Relaxed point defects in CuAlTeS (Cc)

Each is one defect in a periodic cell, named by the atoms that it adds and removes. Nearby atoms may have rearranged, and its site needn't be the most stable one. Unless it was free, the lattice is the bulk crystal's, which may come from another functional.

Be in place of one Al atom (Al11BeCu12S12Te12, charge -1), relaxed in r2SCAN:
48
Lattice="-3.8935 -8.001 5.6113 3.8935 -8.001 -5.6113 8.1115 -4.0005 5.617" pbc="T T T"
Te 4.102 -8.993 -4.213
Cu 1.942 -9.164 -2.764
Al 6.3 -8.841 -2.807
Be 2.329 -4.819 -2.804
Te 2.174 -6.922 -1.486
S 2.14 -11.034 -1.381
Te 6.165 -11.028 -1.392
Al 0.42 -3.171 -0.055
Cu -0.015 -14.76 0.039
Al 8.371 -11.101 0.047
Cu 3.989 -10.801 -0.003
Al 4.314 -7.149 -0.039
Cu 0.045 -6.791 -0.046
Al 0.334 -11.204 0.061
Te 4.205 -12.976 1.422
S 8.231 -12.967 1.401
Te 0.214 -8.951 1.396
S 4.231 -8.96 1.39
S 0.228 -4.966 1.392
Te 4.215 -4.96 1.403
S 0.119 -12.964 1.483
Te 8.324 -8.96 1.486
Cu 6.05 -17.214 2.807
Cu 2.004 -13.215 2.789
Al 6.428 -12.846 2.812
Cu -1.943 -9.239 2.818
Cu 6.104 -9.206 2.76
Al 2.419 -8.848 2.791
Cu 2.055 -5.207 2.803
Al -1.575 -4.83 2.808
Al 6.416 -4.848 2.811
S -1.719 -11.129 4.119
S 2.278 -15.037 4.215
Te 6.263 -15.034 4.219
Te 2.266 -11.027 4.213
S 6.28 -11.026 4.205
Te -1.75 -7.025 4.211
S 2.272 -7.037 4.21
Te 6.274 -7.037 4.215
Cu 4.103 -14.845 5.642
Al 4.473 -11.16 5.611
Cu 0.049 -10.797 5.568
Al 0.456 -7.156 5.611
Cu 4.109 -6.794 5.607
S 4.336 -12.972 7.016
S 0.326 -8.982 7.002
Te 4.325 -8.968 7.021
S 2.385 -11.036 9.83

Be in place of one Al atom (Al11BeCu12S12Te12, charge +1), relaxed in r2SCAN:
48
Lattice="-3.8935 -8.001 5.6113 3.8935 -8.001 -5.6113 8.1115 -4.0005 5.617" pbc="T T T"
Te 4.099 -8.99 -4.221
Al 6.314 -8.858 -2.816
Be 2.357 -4.811 -2.805
Cu 1.959 -9.179 -2.742
Te 2.151 -6.932 -1.484
S 2.155 -11.046 -1.379
Te 6.171 -11.039 -1.387
Al 0.425 -3.172 -0.061
Al 8.388 -11.131 0.038
Cu 3.997 -10.803 0.007
Al 4.327 -7.162 -0.049
Cu 0.025 -6.792 -0.03
Cu -0.008 -14.756 0.056
Al 0.349 -11.217 0.056
Te 4.205 -12.981 1.413
S 8.247 -12.982 1.415
Te 0.214 -8.955 1.382
S 4.24 -8.971 1.392
S 0.245 -4.967 1.388
Te 4.204 -4.973 1.389
S 0.134 -12.975 1.502
Te 8.339 -8.967 1.467
Cu 6.057 -17.227 2.811
Cu 2.029 -13.228 2.809
Al 6.435 -12.858 2.808
Cu -1.937 -9.244 2.831
Cu 6.122 -9.209 2.751
Al 2.426 -8.84 2.79
Cu 2.057 -5.215 2.815
Al -1.565 -4.84 2.798
Al 6.429 -4.842 2.796
S -1.702 -11.127 4.118
S 2.293 -15.054 4.215
Te 6.263 -15.057 4.219
Te 2.257 -11.033 4.198
S 6.291 -11.03 4.192
Te -1.753 -7.031 4.206
S 2.286 -7.038 4.214
Te 6.271 -7.038 4.197
Cu 4.11 -14.837 5.646
Al 4.48 -11.154 5.596
Cu 0.053 -10.807 5.579
Al 0.464 -7.169 5.602
Cu 4.118 -6.796 5.618
S 4.352 -12.974 7.003
S 0.336 -8.991 6.999
Te 4.326 -8.972 7.014
S 2.402 -11.04 9.829

Be in place of one Al atom (Al11BeCu12S12Te12, atomic moments summing to 0.8 μB), relaxed in r2SCAN:
48
Lattice="-3.8935 -8.001 5.6113 3.8935 -8.001 -5.6113 8.1115 -4.0005 5.617" pbc="T T T"
Te 4.103 -8.985 -4.214
Cu 1.953 -9.168 -2.753
Al 6.308 -8.85 -2.814
Be 2.346 -4.803 -2.805
Te 2.164 -6.923 -1.488
S 2.147 -11.037 -1.381
Te 6.169 -11.031 -1.392
Al 0.419 -3.164 -0.059
Cu -0.012 -14.752 0.047
Al 8.377 -11.114 0.04
Cu 3.994 -10.8 -0.001
Al 4.319 -7.148 -0.045
Cu 0.035 -6.787 -0.042
Al 0.342 -11.21 0.058
Te 4.207 -12.977 1.413
S 8.239 -12.971 1.407
S 4.234 -8.961 1.387
Te 0.212 -8.947 1.384
S 0.237 -4.961 1.386
Te 4.211 -4.962 1.396
S 0.129 -12.968 1.495
Te 8.332 -8.959 1.476
Cu 6.052 -17.218 2.808
Cu 2.024 -13.214 2.801
Al 6.431 -12.851 2.807
Cu -1.94 -9.235 2.82
Cu 6.112 -9.205 2.752
Al 2.421 -8.837 2.787
Cu 2.056 -5.207 2.806
Al -1.57 -4.832 2.8
Al 6.422 -4.839 2.799
S -1.714 -11.124 4.113
S 2.282 -15.045 4.212
Te 6.264 -15.043 4.219
Te 2.258 -11.021 4.207
S 6.285 -11.026 4.195
Te -1.75 -7.025 4.21
S 2.279 -7.034 4.208
Te 6.274 -7.032 4.198
Cu 4.105 -14.838 5.637
Al 4.474 -11.149 5.601
Cu 0.048 -10.802 5.573
Al 0.462 -7.161 5.605
Cu 4.115 -6.788 5.606
S 4.342 -12.969 7.003
S 0.331 -8.984 6.998
Te 4.322 -8.963 7.015
S 2.391 -11.035 9.828
